Relaxed surfaces of Rb3AsTeSeS2 (P21/c)

Miller indices refer to the conventional cell with roughly a = 10.7 Å, b = 9.9 Å, c = 15.6 Å, beta = 131.1°. A slab's termination, or an adsorbate's site, needn't be the most stable one. Unless it was free, the lattice is the bulk crystal's, which may come from another functional.

A (10-1) slab (4 As, 12 Rb, 8 S, 4 Se and 4 Te atoms), relaxed in r2SCAN:
32
Lattice="9.7501 0 0 0 11.654 0 0 0 26.2658" pbc="T T F"
Se 3.451 8.648 7.854
Rb 6.017 10.809 8.599
Rb 5.145 5.841 8.784
Te 4.688 2.368 9.451
Rb 0.942 3.347 9.881
As 2.939 8.412 10.089
S 8.289 1.081 10.153
S 2.21 6.385 10.491
S 7.652 4.575 10.652
S 1.509 9.899 10.728
As 6.863 2.546 10.838
Rb 8.985 7.623 11.22
Te 5.155 8.594 11.485
Rb 3.645 0.242 12.274
Rb 4.227 5.026 12.964
Se 6.36 2.167 13.079
Se 1.485 2.74 13.187
Rb 9.102 11.535 13.302
Rb 8.52 4.665 13.992
Te 0.28 7.967 14.781
Rb 4.11 8.938 15.045
As 1.988 2.361 15.428
S 6.385 6.662 15.538
S 2.777 0.332 15.614
S 7.085 10.176 15.775
S 3.414 3.826 16.113
As 7.814 8.149 16.177
Rb 5.818 1.56 16.385
Te 9.564 2.539 16.815
Rb 0.27 10.72 17.482
Rb 1.142 5.752 17.667
Se 8.327 7.913 18.412

A (100) slab (8 As, 24 Rb, 16 S, 8 Se and 8 Te atoms), relaxed in r2SCAN:
64
Lattice="9.7501 0 0 0 15.4067 0 0 0 30.3709" pbc="T T F"
S 7.799 3.763 8.052
S 6.826 11.466 8.052
Rb 0.96 2.335 8.314
Rb 3.915 10.038 8.314
Te 4.763 1.486 8.569
Te 0.112 9.189 8.569
As 6.999 2.384 9.494
Rb 4.594 5.389 9.485
As 7.626 10.087 9.494
Rb 0.281 13.092 9.485
S 8.399 0.783 10.006
S 6.226 8.487 10.006
Rb 8.637 6.132 10.22
Rb 5.988 13.835 10.22
Se 1.624 4.188 10.994
Se 3.251 11.891 10.994
Se 6.584 3.544 11.493
Se 8.041 11.247 11.493
Rb 3.745 1.721 12.107
Rb 1.13 9.424 12.107
S 3.506 6.974 12.359
S 1.369 14.677 12.359
As 2.099 5.422 12.918
As 2.776 13.125 12.918
Rb 9.267 2.262 13.201
Rb 5.358 9.966 13.201
Te 9.676 6.425 13.87
Te 4.949 14.128 13.87
Rb 5.923 5.493 14.131
Rb 8.702 13.197 14.131
S 2.881 4.086 14.44
S 1.994 11.79 14.44
S 6.869 2.783 15.931
S 7.756 10.487 15.931
Rb 3.827 1.376 16.24
Rb 1.048 9.08 16.24
Te 0.074 0.445 16.501
Te 4.801 8.148 16.501
Rb 0.483 4.607 17.17
Rb 4.392 12.311 17.17
As 7.651 1.448 17.453
As 6.974 9.151 17.453
S 8.381 7.599 18.012
S 6.244 15.303 18.012
Rb 6.005 5.149 18.264
Rb 8.62 12.852 18.264
Se 3.166 3.326 18.878
Se 1.709 11.029 18.878
Se 8.126 2.682 19.377
Se 6.5 10.385 19.377
Rb 1.113 0.738 20.151
Rb 3.762 8.441 20.151
S 1.351 6.086 20.365
S 3.524 13.79 20.365
Rb 5.156 1.481 20.886
As 2.751 4.486 20.876
Rb 9.469 9.184 20.886
As 2.124 12.189 20.876
Te 4.987 5.384 21.802
Te 9.639 13.087 21.802
Rb 8.791 4.535 22.057
Rb 5.835 12.238 22.057
S 1.951 3.107 22.319
S 2.924 10.81 22.319

A (001) slab (4 As, 12 Rb, 8 S, 4 Se and 4 Te atoms), relaxed in r2SCAN:
32
Lattice="9.7501 0 0 0 10.4942 0 0 0 26.693" pbc="T T F"
Rb 0.582 7.024 8.333
Rb 5.967 8.333 8.277
S 6.881 5.198 8.377
S 1.461 10.237 8.83
Rb 3.986 4.046 9.62
Se 3.407 7.433 10.193
Te 4.981 0.624 10.281
As 7.642 5.348 10.397
As 2.822 9.705 10.4
Te 0.083 3.97 10.502
Se 8.159 7.598 10.819
Rb 8.831 0.441 11.043
S 6.248 4.696 11.919
S 2.013 10.019 12.396
Rb 1.182 6.743 12.734
Rb 5.468 8.071 12.979
Rb 4.282 2.014 13.714
Rb 8.568 3.343 13.959
S 7.737 0.066 14.297
S 3.502 5.389 14.774
Rb 0.919 9.645 15.65
Se 1.591 2.488 15.874
Te 9.668 6.115 16.191
As 6.928 0.38 16.293
As 2.108 4.737 16.296
Te 4.769 9.461 16.412
Se 6.343 2.652 16.5
Rb 5.764 6.04 17.073
S 8.289 10.343 17.863
S 2.869 4.888 18.316
Rb 3.783 1.752 18.416
Rb 9.168 3.062 18.36

A (10-2) slab (8 As, 24 Rb, 16 S, 8 Se and 8 Te atoms), relaxed in r2SCAN with the first 24 atoms held:
64
Lattice="9.7501 0 0 0 15.9538 0 0 0 29.8851" pbc="T T F"
Rb 4.185 2.539 12.466
Rb 0.69 10.516 12.466
As 2.772 6.81 12.793
As 2.104 14.787 12.793
Rb 8.686 5.719 13.09
Rb 5.939 13.696 13.09
Rb 8.616 1.552 13.181
Rb 6.009 9.529 13.181
Te 4.934 5.941 13.905
Te 9.691 13.918 13.905
S 1.414 7.62 14.274
S 3.461 15.597 14.274
S 6.289 1.967 15.611
S 8.336 9.944 15.611
Te 0.059 3.646 15.98
Te 4.816 11.623 15.98
Rb 1.134 0.058 16.704
Rb 3.741 8.035 16.704
Rb 3.811 3.868 16.795
Rb 1.064 11.845 16.795
As 7.647 2.777 17.092
As 6.979 10.754 17.092
Rb 9.06 7.048 17.419
Rb 5.565 15.025 17.419
S 8.284 1.199 8.028
S 6.341 9.175 8.028
Te 4.748 2.858 8.423
Te 0.127 10.835 8.423
Rb 0.992 7.334 9.083
Rb 3.883 15.311 9.083
Rb 0.992 3.002 9.212
Rb 3.883 10.979 9.212
As 6.939 2.006 9.478
As 7.686 9.983 9.478
Rb 5.709 6.232 9.801
Rb 8.916 14.208 9.801
S 7.839 3.655 10.601
S 6.786 11.632 10.601
Se 6.377 0.312 11.011
Se 8.248 8.289 11.011
Se 1.523 0.492 11.262
Se 3.352 8.469 11.262
S 1.878 5.175 11.668
S 2.997 13.152 11.668
S 6.753 4.412 18.217
S 7.873 12.389 18.217
Se 8.227 1.118 18.623
Se 6.398 9.095 18.623
Se 3.373 1.298 18.874
Se 1.502 9.275 18.874
S 2.964 5.932 19.284
S 1.911 13.909 19.284
Rb 0.834 3.356 20.084
Rb 4.041 11.332 20.084
As 2.064 7.581 20.407
As 2.811 15.558 20.407
Rb 5.867 6.585 20.673
Rb 8.758 14.562 20.673
Rb 5.867 2.253 20.802
Rb 8.758 10.23 20.802
Te 9.623 6.729 21.462
Te 5.002 14.706 21.462
S 1.466 0.412 21.858
S 3.409 8.388 21.858

A (110) slab (8 As, 24 Rb, 16 S, 8 Se and 8 Te atoms), relaxed in r2SCAN with the first 24 atoms held:
64
Lattice="14.3245 0 0 6.9359 13.5194 0 0 0 28.5919" pbc="T T F"
S 5.424 7.079 11.875
Te 9.722 4.75 12.226
Se 11.025 11.594 12.262
S 7.675 13.027 12.561
S 15.318 13.437 12.557
Rb 5.669 10.362 12.755
Rb 10.086 8.369 12.862
Rb 11.662 1.146 13.193
Rb 15.671 6.914 13.193
Te 4.146 3.78 13.364
Se 13.476 4.155 13.414
Rb 13.767 10.939 14.104
Rb 7.494 2.581 14.488
Se 7.784 9.365 15.178
Te 17.115 9.74 15.228
Rb 5.589 6.605 15.399
Rb 9.598 12.374 15.399
Rb 11.174 5.15 15.73
Rb 15.592 3.157 15.837
S 5.942 0.083 16.035
S 13.586 0.492 16.031
Se 10.236 1.926 16.33
Te 11.538 8.77 16.366
S 15.837 6.44 16.717
Rb 13.493 0.709 8.541
Se 14.427 12.87 8.979
Te 9.501 13.261 9.056
Rb 12.261 10.206 9.431
Rb 17.632 8.692 9.651
Rb 9.225 2.191 9.826
Rb 7.908 6.807 9.825
S 12.48 3.418 9.975
S 6.124 4.107 10.023
Se 17.002 5.464 10.057
Te 18.136 12.245 10.278
S 8.151 10.01 10.625
As 15.616 12.133 10.818
Rb 5.359 1.038 11.107
S 12.741 6.899 11.074
As 4.644 5.143 11.22
S 15.078 10.071 11.236
As 8.973 11.94 11.195
Rb 15.634 2.626 11.253
As 12.222 4.875 11.579
As 9.038 8.645 17.013
Rb 5.626 10.894 17.339
As 12.287 1.579 17.397
S 6.183 3.449 17.355
As 16.617 8.376 17.371
S 8.52 6.621 17.518
Rb 15.901 12.481 17.485
As 5.645 1.386 17.774
S 13.11 3.509 17.966
Te 3.124 1.275 18.314
Se 4.258 8.055 18.535
S 15.137 9.412 18.569
S 8.781 10.102 18.617
Rb 13.352 6.713 18.766
Rb 12.035 11.328 18.765
Rb 3.629 4.828 18.941
Rb 8.999 3.313 19.161
Te 11.76 0.258 19.536
Se 6.834 0.65 19.613
Rb 7.767 12.81 20.051
